Relaxed point defects in La4Bi2O9 (P1)

Each is one defect in a periodic cell, named by the atoms that it adds and removes. Nearby atoms may have rearranged, and its site needn't be the most stable one. Unless it was free, the lattice is the bulk crystal's, which may come from another functional.

One O vacancy (Bi8La16O35, charge +2), loosely relaxed in r2SCAN:
59
Lattice="5.1996 -2.989 8.78 -6.4268 -2.8774 8.8822 0.3745 -11.6774 0.1167" pbc="T T T"
O -0.779 -10.226 1.822
O -0.963 -4.447 1.75
La 0.246 -8.629 3.079
La 0.126 -2.879 3.142
O -0.627 -12.589 4.376
O -0.955 -7.023 4.384
O 0.621 -3.967 5.121
La -0.269 -5.827 6.409
Bi 2.224 -3.107 6.535
La -0.178 -11.881 6.567
Bi -3.369 -8.876 6.621
Bi 2.631 -8.777 6.574
Bi -3.544 -3.077 6.582
O 4.136 -10.197 7.414
O 3.956 -4.486 7.377
O -1.668 -10.338 7.469
O 4.024 -7.433 7.536
O -1.844 -4.468 7.493
O -4.432 -13.129 7.641
O 4.253 -13.129 7.629
O 1.34 -10.225 7.597
O 1.256 -7.389 7.604
O -4.632 -7.286 7.64
O -1.694 -7.355 7.681
O -1.545 -13.212 7.79
O 1.362 -13.234 7.771
O 1.179 -4.383 7.926
O -4.44 -10.119 8.024
O -4.625 -4.286 7.981
La -0.388 -8.819 8.82
La 2.897 -11.705 8.908
La -6.17 -8.67 8.927
La -0.601 -2.986 8.898
La -3.063 -5.914 9.017
La 2.737 -5.895 8.986
La -2.937 -11.743 9.081
O 4.119 -4.384 10.283
O -1.559 -10.261 10.375
O 4.319 -10.262 10.361
O -1.704 -4.449 10.392
O -1.514 -7.467 10.652
O -1.401 -13.282 10.76
O 1.616 -10.759 10.944
O -4.225 -10.912 11.117
O -4.292 -5.165 11.148
O 1.521 -5.1 11.066
Bi 3.184 -14.987 11.649
Bi 2.993 -9.153 11.643
Bi -2.793 -9.117 11.642
Bi -2.625 -15.059 11.778
La -0.3 -11.654 12.015
La -0.452 -5.87 12.003
O -1.585 -9.89 13.193
O -1.335 -15.779 13.288
O 0.302 -12.763 13.944
O 0.161 -7.035 13.903
La -0.673 -14.576 15.237
La -0.85 -8.735 15.188
La -0.864 -17.477 17.686

One O vacancy (Bi8La16O35, charge +1, atomic moments summing to 0.4 μB), loosely relaxed in r2SCAN:
59
Lattice="5.1996 -2.989 8.78 -6.4268 -2.8774 8.8822 0.3745 -11.6774 0.1167" pbc="T T T"
O -0.757 -10.234 1.834
O -0.961 -4.448 1.772
La 0.281 -8.644 3.098
La 0.124 -2.886 3.154
O -0.767 -12.74 4.431
O -0.956 -7.004 4.375
O 0.657 -4.003 5.108
La -0.257 -5.844 6.409
La -0.132 -11.811 6.519
Bi 2.236 -3.098 6.524
Bi -3.353 -8.873 6.606
Bi 2.57 -8.834 6.587
Bi -3.54 -3.06 6.57
O 4.16 -10.245 7.44
O 3.964 -4.472 7.373
O -1.656 -10.319 7.472
O -1.84 -4.457 7.464
O 4.257 -13.152 7.638
O -4.433 -13.12 7.646
O 1.229 -7.36 7.64
O 4.071 -7.392 7.566
O -4.615 -7.289 7.626
O -1.53 -13.182 7.747
O 1.367 -13.221 7.733
O 1.339 -10.231 7.739
O -1.703 -7.348 7.679
O 1.192 -4.364 7.921
O -4.428 -10.114 8
O -4.617 -4.276 7.976
La -0.399 -8.8 8.833
La 2.911 -11.731 8.943
La -6.181 -8.673 8.917
La -0.604 -2.963 8.864
La -3.062 -5.902 9.004
La 2.759 -5.9 8.965
La -2.922 -11.726 9.057
O 4.128 -4.388 10.294
O 4.296 -10.255 10.358
O -1.556 -10.249 10.384
O -1.69 -4.445 10.363
O -1.392 -13.27 10.729
O -1.535 -7.454 10.655
O 1.62 -10.808 10.993
O -4.228 -10.863 11.064
O -4.293 -5.173 11.135
O 1.514 -5.117 11.06
Bi 2.986 -9.16 11.642
Bi 3.171 -15.019 11.664
Bi -2.802 -9.117 11.651
Bi -2.64 -15.045 11.752
La -0.314 -11.66 12.021
La -0.467 -5.858 11.997
O -1.583 -9.89 13.197
O -1.348 -15.763 13.267
O 0.303 -12.776 13.94
O 0.147 -7.015 13.903
La -0.693 -14.575 15.238
La -0.858 -8.746 15.202
La -0.859 -17.483 17.698

One La vacancy (Bi8La15O36, charge -3), loosely relaxed in r2SCAN:
59
Lattice="5.1996 -2.989 8.78 -6.4268 -2.8774 8.8822 0.3745 -11.6774 0.1167" pbc="T T T"
O -0.994 -1.633 1.551
La 0.344 -3.204 3.034
O -0.406 -13.097 4.443
O -1.538 -6.571 4.592
O 0.97 -4.307 5.037
O 2.123 -10.89 5.201
La 0.214 -11.868 6.345
La -0.32 -5.929 6.437
Bi 2.618 -9.239 6.482
Bi 2.269 -3.154 6.515
Bi -3.368 -8.862 6.574
Bi -3.526 -3.188 6.599
O -1.445 -10.413 7.361
O 4.196 -10.303 7.44
O -4.611 -7.318 7.406
O 3.924 -4.452 7.383
O -1.848 -4.543 7.538
O -1.414 -13.298 7.568
O -4.362 -13.222 7.691
O 4.383 -13.164 7.692
O 4.149 -7.326 7.658
O 1.436 -13.269 7.789
O -1.834 -7.499 7.795
O 1.028 -7.339 7.848
O 1.403 -10.215 7.921
O 1.156 -4.382 7.871
O -4.367 -10.183 7.972
O -4.654 -4.38 7.996
La -2.704 -11.827 8.758
La -0.587 -3.007 8.846
La 5.15 -3.012 8.811
La -0.389 -8.894 8.859
La 2.702 -5.999 8.949
La -6.164 -8.63 9.033
La 2.967 -11.851 9.143
La -3.204 -6.001 9.155
O 3.915 -13.631 10.433
O 4.215 -10.254 10.391
O -2.048 -10.207 10.385
O -4.538 -7.581 10.447
O -1.727 -4.388 10.444
O -1.444 -13.14 10.502
O 3.994 -7.472 10.583
O -1.536 -7.433 10.829
O 1.365 -10.978 10.901
O 1.45 -5.039 10.983
O -4.37 -4.723 11.144
Bi 2.808 -9.184 11.521
Bi -2.887 -8.793 11.697
Bi 3.346 -15.228 11.811
Bi -2.637 -14.893 11.889
La -0.467 -11.614 12.013
La -0.444 -5.742 12.034
O -1.427 -9.746 13.136
O -1.353 -15.81 13.354
O 0.157 -12.769 13.909
O 0.095 -6.929 13.922
La -0.897 -8.793 15.195
La -0.691 -14.616 15.293

One La vacancy (Bi8La15O36, charge -2, atomic moments summing to 0.8 μB), loosely relaxed in r2SCAN:
59
Lattice="5.1996 -2.989 8.78 -6.4268 -2.8774 8.8822 0.3745 -11.6774 0.1167" pbc="T T T"
O -1 -1.66 1.543
O -0.856 -7.367 1.612
La 0.34 -3.17 3.046
O -0.42 -13.102 4.432
O -1.6 -6.853 4.712
O 0.9 -4.329 5.02
O 2.137 -10.903 5.183
La 0.19 -11.878 6.325
Bi 2.628 -9.257 6.45
La -0.32 -5.942 6.489
Bi 2.249 -3.169 6.473
Bi -3.291 -8.828 6.586
Bi -3.525 -3.191 6.611
O -1.431 -10.411 7.38
O 4.226 -10.303 7.411
O -4.595 -7.315 7.393
O 3.905 -4.445 7.361
O -1.407 -13.302 7.58
O 4.399 -13.147 7.646
O -1.852 -4.557 7.556
O -4.354 -13.218 7.695
O 4.183 -7.308 7.727
O 1.45 -13.282 7.754
O -1.84 -7.517 7.836
O 1.146 -4.398 7.838
O 1.418 -10.235 7.89
O 1.021 -7.339 7.858
O -4.341 -10.169 7.957
O -4.669 -4.374 8.01
La -2.688 -11.829 8.773
La 5.135 -3.014 8.785
La -0.36 -8.919 8.89
La 2.675 -5.982 8.933
La -0.573 -3.008 8.859
La 3.003 -11.866 9.015
La -6.097 -8.651 8.98
La -3.214 -5.986 9.182
O 3.8 -13.663 10.351
O -2.044 -10.195 10.398
O -1.746 -4.368 10.443
O -1.319 -13.074 10.514
O -4.613 -7.534 10.45
O 3.834 -7.532 10.68
O 1.337 -10.58 10.873
O -1.572 -7.42 10.863
O 1.406 -4.996 10.936
O -4.366 -4.705 11.213
Bi 3 -9.331 11.582
Bi -2.924 -8.794 11.701
Bi 3.316 -15.236 11.785
Bi -2.631 -14.866 11.906
La -0.47 -11.545 12.043
La -0.458 -5.733 12.04
O -1.535 -9.769 13.176
O -1.36 -15.799 13.353
O 0.159 -12.742 13.858
O 0.121 -6.951 13.909
La -0.896 -8.786 15.204
La -0.636 -14.601 15.259

One La vacancy (Bi8La15O36, charge -4, atomic moments summing to 0.6 μB), loosely relaxed in r2SCAN:
59
Lattice="5.1996 -2.989 8.78 -6.4268 -2.8774 8.8822 0.3745 -11.6774 0.1167" pbc="T T T"
La -0.009 -0.073 0.085
La 0.329 -3.118 2.997
O -0.511 -12.998 4.44
O -1.538 -6.582 4.565
O 0.85 -4.165 5.06
O 2.11 -10.918 5.251
La 0.208 -11.867 6.37
La -0.335 -5.887 6.39
Bi 2.651 -9.252 6.517
Bi -3.373 -8.866 6.544
Bi 2.283 -3.152 6.534
Bi -3.538 -3.168 6.592
O -1.457 -10.391 7.314
O -4.634 -7.328 7.38
O 3.927 -4.485 7.416
O 4.239 -10.334 7.464
O -1.862 -4.494 7.524
O -1.391 -13.26 7.632
O 4.406 -13.216 7.721
O -1.855 -7.45 7.692
O 4.151 -7.356 7.686
O 1.056 -7.322 7.699
O 1.454 -13.285 7.811
O -4.341 -13.215 7.755
O -4.675 -4.395 7.935
O 1.152 -4.385 7.882
O -4.329 -10.156 8.005
O 1.433 -10.216 7.976
La -2.663 -11.772 8.823
La -0.41 -8.836 8.799
La 2.68 -6.027 8.945
La -0.596 -3.017 8.87
La -6.13 -8.615 9.074
La -3.217 -5.988 9.126
La 3.011 -11.875 9.159
O 4.109 -4.629 10.335
O -1.697 -10.214 10.361
O 4.245 -10.243 10.385
O 3.977 -13.628 10.475
O -1.473 -13.184 10.547
O -4.608 -7.386 10.46
O -1.781 -4.403 10.458
O 3.991 -7.459 10.609
O -1.519 -7.432 10.614
O 1.522 -11.123 11.023
O 1.367 -5.088 10.972
O -4.522 -4.461 11.004
Bi 2.801 -9.218 11.504
Bi -2.865 -8.795 11.736
Bi 3.249 -15.208 11.796
Bi -2.627 -14.864 11.921
La -0.43 -11.64 12.011
La -0.521 -5.842 12.013
O -1.511 -9.919 13.195
O -1.356 -15.887 13.385
O 0.162 -12.855 13.922
O 0.193 -7.023 13.871
La -0.936 -8.811 15.163
La -0.668 -14.659 15.314

One Bi vacancy (Bi7La16O36, charge -3), loosely relaxed in r2SCAN:
59
Lattice="5.1996 -2.989 8.78 -6.4268 -2.8774 8.8822 0.3745 -11.6774 0.1167" pbc="T T T"
O -0.918 -1.445 1.545
O -0.907 -7.192 1.646
O -0.716 -10.253 1.86
La 0.13 -3.172 3.051
La 0.351 -8.69 3.242
O -0.937 -6.995 4.449
O -0.54 -12.908 4.465
O 0.797 -4.175 4.993
O 0.974 -9.858 5.142
La -0.277 -5.796 6.417
La -0.033 -11.672 6.487
Bi -3.349 -8.828 6.542
Bi -3.616 -3.029 6.522
Bi 2.223 -3.008 6.549
Bi 2.509 -8.863 6.644
O -1.953 -4.376 7.218
O -4.605 -7.245 7.326
O 3.887 -4.372 7.334
O -1.561 -10.26 7.527
O 4.123 -10.216 7.483
O -1.585 -13.137 7.611
O 4.185 -13.143 7.66
O -1.718 -7.295 7.683
O 1.207 -7.281 7.686
O 4.12 -7.26 7.708
O 1.362 -13.138 7.764
O -4.476 -13.03 7.884
O 1.132 -4.281 7.891
O 1.395 -10.113 8.005
O -4.357 -9.971 8.039
O -4.686 -4.228 7.983
La -0.433 -8.722 8.894
La -0.384 -14.588 8.98
La 2.937 -11.684 9.034
La -6.113 -8.5 9.033
La -3.095 -5.941 9.028
La 2.72 -5.838 8.963
La -2.823 -11.683 9.061
O -1.662 -4.563 10.181
O -4.85 -6.895 10.378
O -1.238 -12.978 10.465
O -1.553 -10.132 10.452
O -1.616 -7.405 10.675
O 3.811 -7.426 10.672
O 1.584 -4.939 11.031
O 1.654 -11.003 11.115
O -4.176 -10.852 11.137
Bi 2.898 -9.258 11.739
Bi -2.882 -9.037 11.686
Bi 3.372 -15.056 11.781
La -0.487 -5.657 11.943
La -0.395 -11.649 12.031
O -1.683 -9.895 13.253
O -0.766 -15.938 13.605
O 0.305 -7.191 13.781
O 0.306 -12.734 13.958
La -0.887 -8.703 15.147
La -0.649 -14.535 15.296
La -0.873 -17.421 17.701

One interstitial O atom (Bi8La16O37, charge -2), loosely relaxed in r2SCAN:
61
Lattice="5.1996 -2.989 8.78 -6.4268 -2.8774 8.8822 0.3745 -11.6774 0.1167" pbc="T T T"
O -0.85 -7.386 1.564
O -0.885 -4.515 1.85
La 0.554 -8.975 3.005
La 0.154 -2.901 3.162
O -0.79 -7.128 4.395
O -0.744 -12.819 4.453
O 1.068 -9.999 5.06
O 0.792 -4.07 5.054
La -0.092 -11.667 6.446
La -0.197 -5.874 6.355
Bi 2.327 -3.092 6.544
Bi -3.553 -3.039 6.454
Bi 2.472 -8.951 6.587
Bi -3.362 -8.929 6.617
O -4.433 -13.154 7.407
O 4.12 -10.31 7.438
O -1.78 -4.462 7.38
O 3.954 -4.521 7.351
O -1.673 -10.253 7.452
O 1.368 -13.177 7.646
O 1.207 -7.351 7.646
O -1.715 -7.324 7.6
O -1.598 -13.173 7.705
O 4.284 -13.201 7.714
O 4.118 -7.385 7.668
O -4.603 -7.321 7.685
O -4.579 -4.28 7.877
O 1.225 -4.327 7.92
O -4.46 -10.182 7.975
O 1.346 -10.178 7.956
La -0.63 -2.911 8.745
La -0.455 -8.757 8.841
La -3.036 -5.86 8.933
La 2.77 -5.938 8.95
La 2.911 -11.797 9.024
La -6.184 -8.74 8.952
La -5.929 -14.465 9.061
La -3.016 -11.823 9.176
O 4.1 -4.446 10.319
O -1.752 -4.33 10.303
O -4.485 -13.215 10.433
O -1.543 -10.191 10.459
O -1.562 -7.323 10.532
O 4.129 -13.332 10.655
O -1.332 -13.205 10.677
O 1.46 -5.194 11.024
O -4.361 -5.05 11.021
O 1.685 -10.936 11.119
O -4.26 -10.347 11.09
Bi 3.134 -15.09 11.71
Bi -2.72 -14.911 11.67
Bi 3.137 -9.319 11.702
Bi -2.727 -9.021 11.781
La -0.281 -11.666 12.045
La -0.552 -5.777 11.968
O -1.423 -15.754 13.252
O -1.547 -10.023 13.296
O 0.047 -7.015 13.828
O 0.343 -12.888 13.903
La -0.729 -14.626 15.21
La -0.872 -8.781 15.242

One interstitial La atom (Bi8La17O36, charge +3), loosely relaxed in r2SCAN:
61
Lattice="5.1996 -2.989 8.78 -6.4268 -2.8774 8.8822 0.3745 -11.6774 0.1167" pbc="T T T"
O -0.952 -4.43 1.626
O -0.945 -1.288 1.556
O -1.037 -10.284 2.103
La 1.228 -11.635 3.05
La 0.116 -8.594 3.119
La 0.064 -3.167 3.222
O -0.61 -12.817 4.379
O -1.083 -6.95 4.403
O 0.848 -10.19 4.76
O 0.806 -4.239 5.067
Bi 2.247 -3.079 6.432
La -0.173 -11.642 6.497
La -0.289 -5.9 6.472
Bi -3.455 -3.008 6.54
Bi 2.471 -8.761 6.561
Bi -3.327 -8.745 6.778
O 3.993 -4.341 7.292
O -4.425 -13.042 7.423
O 4.015 -10.146 7.359
O 4.008 -7.327 7.426
O -1.821 -4.443 7.474
O 1.359 -13.156 7.6
O 4.251 -12.974 7.598
O -1.68 -10.223 7.555
O -1.563 -13.168 7.8
O 1.283 -10.146 7.771
O 1.191 -7.357 7.754
O -4.618 -7.173 7.796
O -1.735 -7.295 7.884
O 1.237 -4.308 7.877
O -4.58 -4.129 8.003
O -4.452 -10.068 8.119
La -0.504 -2.915 8.754
La 2.808 -11.628 8.883
La -0.406 -8.843 8.95
La 2.821 -5.838 8.89
La -3.014 -11.826 9.029
La -3.095 -5.751 9.076
O 4.239 -10.202 10.326
O -1.529 -4.465 10.387
O -1.851 -10.311 10.496
O -4.614 -12.743 10.599
O 1.447 -10.448 10.841
O -1.689 -7.457 10.848
O -0.891 -13.291 10.857
O 1.732 -5.404 11.039
O -4.46 -4.884 11.409
Bi 2.954 -9.032 11.6
Bi 3.09 -15.164 11.721
Bi -2.832 -8.943 11.721
Bi -1.978 -14.827 11.875
La -0.243 -5.959 12.039
La -0.234 -11.42 12.102
O -0.626 -15.654 13.23
O -1.552 -9.604 13.194
O 0.345 -7.12 13.874
O 0.212 -12.456 14.066
La -0.628 -14.399 15.246
La -0.8 -8.652 15.244
La -0.839 -17.264 17.558
La -1.09 -11.592 17.588

One interstitial Bi atom (Bi9La16O36, charge +5), loosely relaxed in r2SCAN:
61
Lattice="5.1996 -2.989 8.78 -6.4268 -2.8774 8.8822 0.3745 -11.6774 0.1167" pbc="T T T"
O -0.93 -1.396 1.571
O -0.957 -4.412 1.845
La -0.115 -8.759 3.185
La 0.161 -2.925 3.209
O 1.272 -10.306 4.431
O -0.941 -6.767 4.396
O -0.8 -12.966 4.52
O 1.295 -3.716 5.208
La -0.072 -11.746 6.404
Bi -3.347 -8.831 6.543
La -0.25 -5.844 6.494
Bi -3.553 -3.033 6.57
Bi 2.604 -8.718 6.783
Bi 2.278 -3.058 6.86
O -1.644 -10.262 7.334
O 4.095 -13.276 7.403
O 4.17 -10.208 7.434
O -1.814 -4.394 7.448
O 3.865 -4.388 7.36
O -4.526 -13.067 7.608
O -4.62 -7.251 7.558
O -1.675 -7.316 7.627
O 1.358 -13.22 7.733
O 4.075 -7.353 7.657
O -1.498 -13.107 7.795
O 1.343 -10.171 7.786
O 1.226 -7.295 7.795
O -4.432 -10.062 7.947
O -4.649 -4.235 8
O 1.136 -4.317 8.083
La -0.412 -8.834 8.808
La -2.955 -11.696 8.922
La -6.131 -8.645 8.948
La -3.085 -5.904 8.917
La -0.339 -14.593 9.029
La -6.012 -14.422 8.972
La 2.902 -11.644 8.971
La 2.78 -5.91 9.103
O 4.28 -13.166 10.386
O -1.634 -10.277 10.363
O 4.286 -10.174 10.358
O -1.681 -4.483 10.389
O -1.45 -7.497 10.714
O -1.914 -13.226 10.931
O 1.693 -10.864 10.997
O -4.243 -5.542 11.071
O 1.623 -5.122 11.134
O -4.335 -11.25 11.212
Bi -2.721 -8.967 11.607
Bi 2.984 -9.037 11.622
Bi 3.239 -15.113 11.751
Bi -2.728 -15.494 11.877
La -0.192 -11.555 11.99
La -0.337 -5.909 12.054
Bi -3.289 -12.433 12.57
O -1.563 -9.833 13.15
O -1.31 -16.002 13.347
O 0.278 -12.78 13.849
O 0.301 -7.117 13.902
La -0.683 -14.516 15.14
La -0.853 -8.716 15.181

One interstitial Bi atom (Bi9La16O36, charge +3), loosely relaxed in r2SCAN:
61
Lattice="5.1996 -2.989 8.78 -6.4268 -2.8774 8.8822 0.3745 -11.6774 0.1167" pbc="T T T"
La 0.204 -5.939 0.155
O -1.012 -1.335 1.474
O -0.339 -9.954 1.914
O -0.864 -4.342 1.871
Bi 1.448 -10.019 3.066
La 0.3 -2.783 3.191
La -1.54 -8.624 3.507
O -0.739 -12.829 4.433
O -1.616 -6.36 4.369
O 0.32 -9.516 4.773
O 0.785 -4.009 5.04
La -0.265 -5.733 6.326
La -0.152 -11.645 6.413
Bi 2.337 -3.069 6.448
Bi -3.443 -3.074 6.528
Bi 2.612 -8.781 6.62
Bi -3.437 -8.831 6.743
O 4.085 -4.537 7.3
O 1.397 -13.149 7.446
O 4.176 -10.277 7.429
O -1.713 -10.211 7.438
O -1.76 -4.346 7.475
O 4.068 -7.496 7.64
O -1.697 -7.251 7.62
O 1.257 -7.293 7.568
O 4.284 -13.213 7.665
O -4.363 -13.146 7.661
O -1.457 -13.08 7.703
O 1.358 -10.146 7.786
O -4.64 -7.327 7.896
O -4.537 -4.297 7.928
O 1.281 -4.268 7.902
O -4.456 -10.148 8.098
La 2.845 -11.769 8.822
La -0.424 -8.719 8.761
La 2.812 -5.85 8.827
La -0.148 -14.509 8.917
La -2.847 -11.754 9.024
La -2.983 -5.832 9.036
O -1.437 -10.306 10.369
O 3.727 -10.063 10.425
O -1.411 -4.482 10.393
O -1.515 -13.332 10.669
O -1.565 -7.52 10.671
O 1.764 -12.078 11.065
O -4.146 -5.042 11.129
O -4.144 -11.133 11.231
O 1.784 -5.448 11.18
Bi 2.762 -8.474 11.454
Bi 3.123 -15.284 11.699
Bi -2.704 -9.203 11.657
Bi -2.304 -15.178 11.876
La -0.342 -11.841 12.014
La -0.318 -6.061 12.042
O -1.442 -9.894 13.185
O -0.966 -15.999 13.364
O 0.419 -7.25 13.856
O 0.33 -12.807 13.993
La -0.724 -8.83 15.209
La -0.607 -14.624 15.281
La -1.127 -5.851 17.516

One interstitial Bi atom (Bi9La16O36, charge +2, atomic moments summing to 0.5 μB), loosely relaxed in r2SCAN:
61
Lattice="5.1996 -2.989 8.78 -6.4268 -2.8774 8.8822 0.3745 -11.6774 0.1167" pbc="T T T"
La 0.204 -5.918 0.134
O -0.97 -1.357 1.496
O -0.899 -4.354 1.865
O -0.325 -9.971 1.97
Bi 1.617 -9.996 3.116
La 0.319 -2.844 3.2
La -1.503 -8.662 3.505
O -1.568 -6.34 4.361
O -0.716 -12.901 4.46
O 0.216 -9.613 4.784
O 0.828 -4.062 5.048
La -0.242 -5.747 6.346
La -0.15 -11.628 6.4
Bi -3.452 -3.061 6.525
Bi 2.352 -3.059 6.463
Bi 2.604 -8.783 6.611
Bi -3.435 -8.861 6.721
O 4.078 -4.504 7.333
O 4.162 -10.254 7.425
O 1.393 -13.143 7.458
O -1.732 -10.237 7.465
O -1.745 -4.365 7.455
O -4.384 -13.134 7.593
O 4.074 -7.467 7.635
O -1.697 -7.276 7.595
O 1.254 -7.281 7.612
O 4.276 -13.197 7.697
O -1.486 -13.091 7.699
O 1.355 -10.148 7.79
O -4.64 -7.329 7.852
O -4.53 -4.276 7.949
O 1.289 -4.255 7.916
O -4.474 -10.147 8.093
La 2.832 -11.758 8.836
La -0.426 -8.727 8.768
La -5.927 -14.478 8.924
La -0.159 -14.505 8.906
La 2.818 -5.833 8.855
La -2.882 -11.769 9.035
La -2.976 -5.859 9.005
O -1.44 -4.475 10.347
O -1.448 -10.301 10.377
O 3.771 -10.067 10.397
O -1.513 -7.508 10.64
O -1.48 -13.315 10.673
O 1.753 -12.047 11.049
O -4.131 -11.028 11.234
O 1.754 -5.371 11.176
O -4.095 -5.26 11.156
Bi 2.779 -8.523 11.436
Bi 3.191 -15.251 11.722
Bi -2.7 -9.186 11.669
Bi -2.407 -15.181 11.794
La -0.332 -11.842 12.017
La -0.353 -6.01 12.012
O -1.453 -9.895 13.205
O -1.077 -15.953 13.314
O 0.349 -7.189 13.857
O 0.352 -12.844 13.984
La -0.658 -14.622 15.249
La -0.743 -8.793 15.222

O in place of one La atom (Bi8La15O37, charge +1), relaxed in r2SCAN:
60
Lattice="5.1996 -2.989 8.78 -6.4268 -2.8774 8.8822 0.3745 -11.6774 0.1167" pbc="T T T"
La 0.187 -5.697 0.124
O -0.715 -3.999 1.601
O 1.23 -11.003 3.161
La 0.083 -2.561 3.158
O 2.133 -11.188 4.249
O -1.074 -12.893 4.543
O -1.716 -6.555 4.651
O 0.798 -3.875 4.983
La -0.142 -11.823 6.44
La -0.302 -5.858 6.362
Bi 2.273 -3.078 6.365
Bi -3.314 -3.018 6.521
Bi 2.633 -8.708 6.572
Bi -3.296 -8.849 6.757
O 1.476 -13.192 7.396
O 4.106 -10.083 7.383
O 4.2 -4.46 7.4
O -4.285 -13.085 7.455
O -1.643 -10.345 7.525
O 4.099 -7.322 7.455
O -1.672 -4.457 7.507
O 1.309 -10.194 7.566
O 1.333 -7.369 7.765
O -1.578 -7.338 7.83
O -4.543 -7.233 7.794
O 1.303 -4.338 7.773
O -1.36 -13.154 7.932
O -4.426 -4.222 7.922
O 4.5 -12.877 8.108
O -4.447 -10.106 8.162
La -5.825 -14.478 8.901
La -0.249 -8.898 8.925
La 2.883 -5.754 8.891
La -2.881 -11.819 9.01
La 2.744 -11.591 9.014
La -2.933 -5.815 8.986
La 0.114 -14.58 9.111
O 4.002 -3.944 10.308
O -1.718 -10.334 10.441
O 4.092 -10.017 10.358
O -1.628 -4.343 10.418
O 1.465 -13.122 10.468
O 1.256 -10.112 10.723
O -1.606 -13.261 10.937
O -1.489 -7.426 10.902
O -4.4 -13.439 10.95
O -4.316 -4.77 11.047
O 1.353 -4.74 11.001
Bi 2.845 -8.85 11.577
Bi -2.626 -14.91 11.716
Bi 2.956 -14.826 11.766
Bi -2.527 -9.022 11.819
La 0.034 -11.758 11.912
La -0.444 -5.68 12.121
O -1.163 -9.759 13.171
O -1.504 -15.586 13.339
O 0.275 -6.831 13.916
O 0.467 -12.76 13.979
La -0.648 -8.705 15.232
La -0.694 -14.452 15.357

O in place of one La atom (Bi8La15O37, charge +3), loosely relaxed in r2SCAN:
60
Lattice="5.1996 -2.989 8.78 -6.4268 -2.8774 8.8822 0.3745 -11.6774 0.1167" pbc="T T T"
O -1.038 -4.377 1.709
La 0.238 -2.878 3.073
La -0.014 -8.669 3.313
O 2.141 -7.856 3.592
O -0.527 -12.817 4.348
O -1.213 -6.879 4.379
O 0.833 -4.201 4.95
O 0.406 -9.785 5.254
La -0.244 -5.871 6.257
La -0.198 -11.77 6.416
Bi 2.209 -8.937 6.378
Bi 2.239 -3.087 6.389
Bi -3.49 -3.208 6.774
Bi -3.425 -8.919 7.09
O -4.546 -13.408 7.196
O 4.01 -4.371 7.246
O -1.608 -13.548 7.323
O 4.039 -10.272 7.302
O 4.089 -7.235 7.418
O -1.93 -4.608 7.388
O 1.324 -13.191 7.581
O 4.292 -13.087 7.617
O -1.812 -7.717 7.565
O 1.136 -7.401 7.614
O -4.617 -7.302 7.729
O 1.254 -10.275 7.794
O 1.17 -4.34 7.771
O -1.829 -10.437 7.968
O -4.704 -10.144 8.112
O -4.641 -4.365 8.09
La 5.143 -8.768 8.726
La -0.5 -2.948 8.801
La 2.861 -11.704 8.874
La 2.755 -5.828 8.851
O -2.223 -11.208 9.124
La -0.143 -8.842 9.11
La -2.98 -5.976 9.192
O 4.178 -4.401 10.22
O -1.828 -10.423 10.314
O -1.584 -4.434 10.284
O 4.095 -10.206 10.362
O -1.225 -7.284 10.484
O 4.24 -13.255 10.58
O 1.244 -10.354 10.727
O 1.496 -5.011 10.86
O -0.712 -13.445 10.98
O -4.128 -5.126 11.15
Bi 2.886 -8.938 11.589
Bi -2.41 -14.956 11.687
Bi 3.275 -15.034 11.673
Bi -3.095 -9.216 11.801
La -0.142 -11.571 12.039
La -0.281 -5.801 11.958
O -1.441 -9.647 12.993
O -1.228 -15.727 13.227
O 0.882 -7.027 13.864
O 1.042 -12.382 14.025
La -0.854 -8.759 15.204
La -0.7 -14.642 15.282
La -0.869 -17.416 17.711

O in place of one La atom (Bi8La15O37, charge -1), loosely relaxed in r2SCAN:
60
Lattice="5.1996 -2.989 8.78 -6.4268 -2.8774 8.8822 0.3745 -11.6774 0.1167" pbc="T T T"
La 0.251 -5.732 0.253
O -1.051 -1.584 1.545
La 0.324 -3.085 3.025
O -0.419 -12.948 4.416
O -1.66 -6.518 4.6
O 0.89 -4.201 5.013
O 2.391 -11.058 5.289
La 0.086 -11.894 6.412
La -0.357 -5.945 6.38
Bi 2.258 -3.146 6.482
Bi -3.418 -8.853 6.572
Bi -3.563 -3.148 6.593
Bi 2.657 -8.894 6.664
O -1.532 -10.44 7.428
O -4.643 -7.306 7.439
O 3.921 -4.443 7.405
O 4.155 -10.192 7.543
O -1.828 -4.532 7.496
O -4.424 -13.173 7.609
O 4.06 -7.386 7.632
O -1.437 -13.274 7.694
O 1.401 -13.31 7.74
O 4.338 -13.097 7.688
O 1.36 -10.24 7.745
O 1.16 -7.457 7.742
O -1.778 -7.49 7.799
O 1.142 -4.428 7.805
O -4.446 -10.157 7.991
O -4.664 -4.358 7.96
La -2.849 -11.811 8.775
La -0.549 -3.088 8.79
La 5.498 -14.639 8.924
La -0.378 -8.974 8.869
La 2.678 -5.932 8.977
La 2.888 -11.783 9.105
La -3.196 -6.028 9.065
O 3.803 -13.606 10.389
O -2.122 -10.23 10.401
O 4.106 -10.212 10.413
O -1.719 -4.47 10.389
O -4.57 -7.427 10.483
O 3.974 -7.405 10.63
O -1.722 -13.301 10.678
O 1.119 -10.834 10.725
O -1.53 -7.45 10.822
O 1.37 -5.001 10.89
O -4.487 -4.438 10.947
Bi 2.731 -9.093 11.516
Bi -2.576 -14.934 11.721
Bi -2.936 -8.765 11.691
Bi 3.274 -15.158 11.779
La -0.558 -11.529 12.044
La -0.414 -5.777 12.023
O -3.826 -13.522 12.822
O -1.454 -9.664 13.133
O -1.404 -15.697 13.265
O 0.14 -12.667 13.913
O 0.086 -6.904 13.924
La -0.897 -8.745 15.197
La -0.81 -14.516 15.302
